Relaxed structures from a DFT study of these cases:
- interstitial N in W (Im-3m)
- off-center N on W's site in W (Im-3m)

They can include metastable forms and reference structures, such as a clean host or a free molecule. Learned potentials proposed many of the starting structures, and made any amorphous part.

A periodic cell (1 N and 216 W atoms), relaxed in r2SCAN:
217
Lattice="-9.507 9.507 9.507 9.507 -9.507 9.507 9.507 9.507 -9.507" pbc="T T T"
W 7.929 7.929 -7.923
W 6.34 6.34 -6.34
W 9.506 6.335 -6.331
W 12.677 6.335 -6.331
W 6.335 9.506 -6.331
W 9.486 9.486 -6.287
W 6.335 12.677 -6.331
W 7.924 4.752 -4.753
W 11.091 4.752 -4.75
W 14.259 4.752 -4.753
W 4.752 7.924 -4.753
W 4.752 11.091 -4.75
W 4.752 14.259 -4.753
W 7.912 7.912 -4.74
W 11.091 7.912 -4.727
W 7.912 11.091 -4.727
W 9.506 3.166 -3.168
W 12.677 3.166 -3.168
W 6.336 6.336 -3.167
W 9.504 6.33 -3.161
W 12.679 6.33 -3.161
W 3.166 9.506 -3.168
W 6.33 9.504 -3.161
W 3.166 12.677 -3.168
W 6.33 12.679 -3.161
W 9.5 9.5 -3.148
W 7.915 1.584 -1.585
W 11.091 1.584 -1.584
W 14.268 1.584 -1.585
W 4.747 4.747 -1.584
W 7.917 4.749 -1.583
W 11.091 4.748 -1.583
W 1.584 7.915 -1.585
W 4.749 7.917 -1.583
W 7.916 7.916 -1.579
W 11.091 7.916 -1.576
W 1.584 11.091 -1.584
W 4.748 11.091 -1.583
W 7.916 11.091 -1.576
W 1.584 14.268 -1.585
W 0.022 0.022 0
W 3.147 0.022 0
W 6.324 0.005 0
W 9.502 0.003 0
W 12.681 0.003 0
W 15.859 0.005 0
N 1.584 1.584 0
W 0.022 3.147 0
W 3.147 3.147 0
W 6.324 3.164 0
W 9.502 3.166 0
W 12.681 3.166 0
W 0.005 6.324 0
W 3.164 6.324 0
W 6.331 6.331 0
W 9.503 6.33 0
W 12.68 6.33 0
W 0.003 9.502 0
W 3.166 9.502 0
W 6.33 9.503 0
W 9.502 9.502 0
W 0.003 12.681 0
W 3.166 12.681 0
W 6.33 12.68 0
W 0.005 15.859 0
W 1.584 -1.586 1.609
W 4.747 -1.578 1.584
W 7.917 -1.58 1.583
W 11.091 -1.579 1.583
W 14.266 -1.58 1.583
W -1.586 1.584 1.609
W 4.755 1.584 1.609
W 7.915 1.584 1.585
W 11.091 1.584 1.584
W 14.268 1.584 1.585
W -1.578 4.747 1.584
W 4.747 4.747 1.584
W 7.917 4.749 1.583
W 11.091 4.748 1.583
W 1.584 4.755 1.609
W -1.58 7.917 1.583
W 1.584 7.915 1.585
W 4.749 7.917 1.583
W 7.916 7.916 1.579
W 11.091 7.916 1.576
W -1.579 11.091 1.583
W 1.584 11.091 1.584
W 4.748 11.091 1.583
W 7.916 11.091 1.576
W -1.58 14.266 1.583
W 1.584 14.268 1.585
W 1.584 1.584 1.921
W 9.5 9.5 3.148
W 6.336 -3.167 3.167
W 9.504 -3.161 3.161
W 12.679 -3.161 3.161
W 3.19 -0.021 3.22
W 6.341 -0.001 3.176
W 9.506 0.003 3.168
W 12.677 0.003 3.168
W -0.021 3.19 3.22
W 3.19 3.19 3.22
W 6.341 3.17 3.176
W 9.506 3.166 3.168
W 12.677 3.166 3.168
W -3.167 6.336 3.167
W -0.001 6.341 3.176
W 3.17 6.341 3.176
W 6.336 6.336 3.167
W 9.504 6.33 3.161
W 12.679 6.33 3.161
W -3.161 9.504 3.161
W 0.003 9.506 3.168
W 3.166 9.506 3.168
W 6.33 9.504 3.161
W -3.161 12.679 3.161
W 0.003 12.677 3.168
W 3.166 12.677 3.168
W 6.33 12.679 3.161
W 7.912 7.912 4.74
W 11.091 7.912 4.727
W 7.912 11.091 4.727
W 4.764 -1.595 4.767
W 7.924 -1.583 4.753
W 11.091 -1.583 4.75
W 1.584 1.584 4.848
W 4.764 1.584 4.78
W 7.924 1.584 4.757
W 11.091 1.584 4.753
W -1.595 4.764 4.767
W 1.584 4.764 4.78
W 4.764 4.764 4.767
W 7.924 4.752 4.753
W 11.091 4.752 4.75
W -1.583 7.924 4.753
W 1.584 7.924 4.757
W 4.752 7.924 4.753
W -1.583 11.091 4.75
W 1.584 11.091 4.753
W 4.752 11.091 4.75
W 6.34 -3.171 6.34
W 9.506 -3.166 6.331
W 12.677 -3.166 6.331
W 6.346 -0.003 6.346
W 9.51 -0.001 6.339
W 6.346 3.172 6.346
W 9.51 3.17 6.339
W -3.171 6.34 6.34
W -0.003 6.346 6.346
W 3.172 6.346 6.346
W 6.34 6.34 6.34
W 9.506 6.335 6.331
W 12.677 6.335 6.331
W -3.166 9.506 6.331
W -0.001 9.51 6.339
W 3.17 9.51 6.339
W 6.335 9.506 6.331
W 9.486 9.486 6.287
W -3.166 12.677 6.331
W 6.335 12.677 6.331
W 3.176 -0.007 6.359
W -0.007 3.176 6.359
W 3.176 3.176 6.359
W 4.759 -4.758 7.924
W 7.929 -4.76 7.923
W 11.091 -4.752 7.898
W 4.76 -1.591 7.928
W 7.927 -1.59 7.924
W 1.584 1.584 7.944
W 4.76 1.584 7.931
W 7.928 1.584 7.924
W -4.758 4.759 7.924
W -1.591 4.76 7.928
W 1.584 4.76 7.931
W 4.76 4.76 7.928
W 7.927 4.759 7.924
W -4.76 7.929 7.923
W -1.59 7.927 7.924
W 1.584 7.928 7.924
W 4.759 7.927 7.924
W 7.929 7.929 7.923
W -4.752 11.091 7.898
W 6.352 -6.343 9.507
W 6.345 -3.176 9.507
W 3.174 -0.005 9.507
W 6.346 -0.004 9.507
W -0.005 3.174 9.507
W 3.174 3.174 9.507
W 6.346 3.173 9.507
W -3.176 6.345 9.507
W -0.004 6.346 9.507
W 3.173 6.346 9.507
W 6.345 6.345 9.507
W -6.343 6.352 9.507
W 4.759 -4.758 11.09
W 4.76 -1.591 11.086
W 1.584 1.584 11.07
W 4.76 1.584 11.083
W -4.758 4.759 11.09
W -1.591 4.76 11.086
W 1.584 4.76 11.083
W 4.76 4.76 11.086
W 3.176 -0.007 12.655
W -0.007 3.176 12.655
W 3.176 3.176 12.655
W 4.764 -1.595 14.247
W 1.584 1.584 14.166
W 4.764 1.584 14.234
W -1.595 4.764 14.247
W 1.584 4.764 14.234
W 4.764 4.764 14.247
W 3.19 -0.021 15.794
W -0.021 3.19 15.794
W 3.19 3.19 15.794
W 1.584 1.584 17.093
W 1.584 -1.586 17.405
W -1.586 1.584 17.405

A periodic cell (1 N and 215 W atoms), relaxed in r2SCAN:
216
Lattice="-9.507 9.507 9.507 9.507 -9.507 9.507 9.507 9.507 -9.507" pbc="T T T"
W 6.35 9.504 -6.35
W 9.507 9.471 -6.339
W 4.751 4.749 -4.751
W 7.922 4.753 -4.755
W 11.092 4.753 -4.755
W 4.759 7.921 -4.759
W 4.762 11.086 -4.762
W 7.922 7.918 -4.75
W 11.091 7.918 -4.75
W 3.155 3.16 -3.155
W 6.331 3.165 -3.166
W 9.507 3.167 -3.167
W 12.683 3.165 -3.166
W 3.174 6.344 -3.174
W 6.337 6.334 -3.171
W 9.507 6.334 -3.168
W 12.677 6.334 -3.171
W 3.174 9.513 -3.174
W 6.341 9.505 -3.173
W 9.507 9.504 -3.176
W 3.173 12.68 -3.173
W 3.162 15.849 -3.162
W 4.734 1.583 -1.582
W 7.917 1.582 -1.583
W 11.097 1.582 -1.583
W 14.28 1.583 -1.582
W 1.598 4.775 -1.598
W 4.751 4.752 -1.583
W 7.92 4.75 -1.584
W 11.094 4.75 -1.584
W 1.588 7.932 -1.588
W 4.757 7.926 -1.587
W 7.924 7.921 -1.585
W 11.09 7.921 -1.585
W 1.587 11.093 -1.587
W 4.757 11.093 -1.587
W 1.584 14.252 -1.584
W 1.577 17.424 -1.577
W 1.509 1.527 -1.509
W 9.507 -0.002 0
N 0 1.361 0
W 3.155 3.165 0
W 6.33 3.165 0
W 9.507 3.166 0
W 12.684 3.165 0
W 0 3.4 0
W 3.173 6.347 0
W 6.337 6.336 0
W 9.507 6.335 0
W 0 6.391 0
W 0 9.525 0
W 3.172 9.511 0
W 6.341 9.507 0
W 0 12.684 0
W 3.171 12.674 0
W 3.165 15.839 0
W 0 15.87 0
W -1.509 1.527 1.509
W 1.509 1.527 1.509
W 4.734 1.583 1.582
W 7.917 1.582 1.583
W 11.097 1.582 1.583
W 14.28 1.583 1.582
W -1.598 4.775 1.598
W 1.598 4.775 1.598
W 4.751 4.752 1.583
W 7.92 4.75 1.584
W 11.094 4.75 1.584
W -1.588 7.932 1.588
W 1.588 7.932 1.588
W 4.757 7.926 1.587
W 7.924 7.921 1.585
W 11.09 7.921 1.585
W -1.587 11.093 1.587
W 1.587 11.093 1.587
W 4.757 11.093 1.587
W -1.584 14.252 1.584
W 1.584 14.252 1.584
W -1.577 17.424 1.577
W 1.577 17.424 1.577
W 9.507 -3.171 3.17
W 3.157 -0.003 3.157
W 6.334 -0.002 3.166
W 9.507 0 3.166
W 12.68 -0.002 3.166
W -3.155 3.16 3.155
W 0 3.165 3.155
W 3.155 3.16 3.155
W 6.331 3.165 3.166
W 9.507 3.167 3.167
W 12.683 3.165 3.166
W -3.174 6.344 3.174
W 0 6.347 3.173
W 3.174 6.344 3.174
W 6.337 6.334 3.171
W 9.507 6.334 3.168
W 12.677 6.334 3.171
W -3.174 9.513 3.174
W 0 9.511 3.172
W 3.174 9.513 3.174
W 6.341 9.505 3.173
W 9.507 9.504 3.176
W -3.173 12.68 3.173
W 0 12.674 3.171
W 3.173 12.68 3.173
W -3.162 15.849 3.162
W 0 15.839 3.165
W 3.162 15.849 3.162
W 4.748 -1.586 4.748
W 7.919 -1.581 4.749
W 11.094 -1.581 4.749
W -1.582 1.583 4.734
W 1.582 1.583 4.734
W 4.745 1.579 4.745
W 7.92 1.586 4.75
W 11.094 1.586 4.75
W 7.922 7.918 4.75
W 11.091 7.918 4.75
W 4.756 -4.758 4.756
W 7.924 -4.755 4.756
W 11.09 -4.755 4.756
W -4.751 4.749 4.751
W 4.751 4.749 4.751
W -1.583 4.752 4.751
W 1.583 4.752 4.751
W 7.922 4.753 4.755
W 11.092 4.753 4.755
W -4.759 7.921 4.759
W -1.587 7.926 4.757
W 1.587 7.926 4.757
W 4.759 7.921 4.759
W -4.762 11.086 4.762
W -1.587 11.093 4.757
W 1.587 11.093 4.757
W 4.762 11.086 4.762
W 6.333 -3.163 6.333
W 9.507 -3.16 6.334
W 3.166 -0.002 6.334
W 6.333 0.006 6.333
W 9.507 0.004 6.335
W -3.166 3.165 6.331
W 0 3.165 6.33
W 3.166 3.165 6.331
W 6.334 3.173 6.334
W 9.507 3.167 6.336
W -3.171 6.334 6.337
W 0 6.336 6.337
W 3.171 6.334 6.337
W 6.344 6.342 6.344
W 9.507 6.332 6.342
W -3.173 9.505 6.341
W 0 9.507 6.341
W 3.173 9.505 6.341
W 9.507 9.471 6.339
W 6.352 -6.347 6.352
W 9.507 -6.342 6.352
W -6.35 9.504 6.35
W 6.35 9.504 6.35
W 4.756 -4.755 7.924
W 7.909 -4.731 7.909
W 4.749 -1.581 7.919
W 7.919 -1.575 7.919
W -1.583 1.582 7.917
W 1.583 1.582 7.917
W 4.75 1.586 7.92
W 7.92 1.586 7.92
W 7.922 4.745 7.922
W -4.755 4.753 7.922
W -1.584 4.75 7.92
W 1.584 4.75 7.92
W 4.755 4.753 7.922
W -4.75 7.918 7.922
W -1.585 7.921 7.924
W 1.585 7.921 7.924
W 4.75 7.918 7.922
W 7.93 7.917 7.93
W 7.998 -7.98 7.998
W 6.352 -6.342 9.507
W 3.17 -3.171 9.507
W 6.334 -3.16 9.507
W 0 -0.002 9.507
W 3.166 0 9.507
W 6.335 0.004 9.507
W -3.167 3.167 9.507
W 0 3.166 9.507
W 3.167 3.167 9.507
W 6.336 3.167 9.507
W -3.168 6.334 9.507
W 0 6.335 9.507
W 3.168 6.334 9.507
W 6.342 6.332 9.507
W -6.339 9.471 9.507
W -3.176 9.504 9.507
W 3.176 9.504 9.507
W 6.339 9.471 9.507
W 4.756 -4.755 11.09
W 4.749 -1.581 11.094
W -1.583 1.582 11.097
W 1.583 1.582 11.097
W 4.75 1.586 11.094
W -4.755 4.753 11.092
W -1.584 4.75 11.094
W 1.584 4.75 11.094
W 4.755 4.753 11.092
W -4.75 7.918 11.091
W -1.585 7.921 11.09
W 1.585 7.921 11.09
W 4.75 7.918 11.091
W 3.166 -0.002 12.68
W -3.166 3.165 12.683
W 0 3.165 12.684
W 3.166 3.165 12.683
W -3.171 6.334 12.677
W 3.171 6.334 12.677
W -1.582 1.583 14.28
W 1.582 1.583 14.28
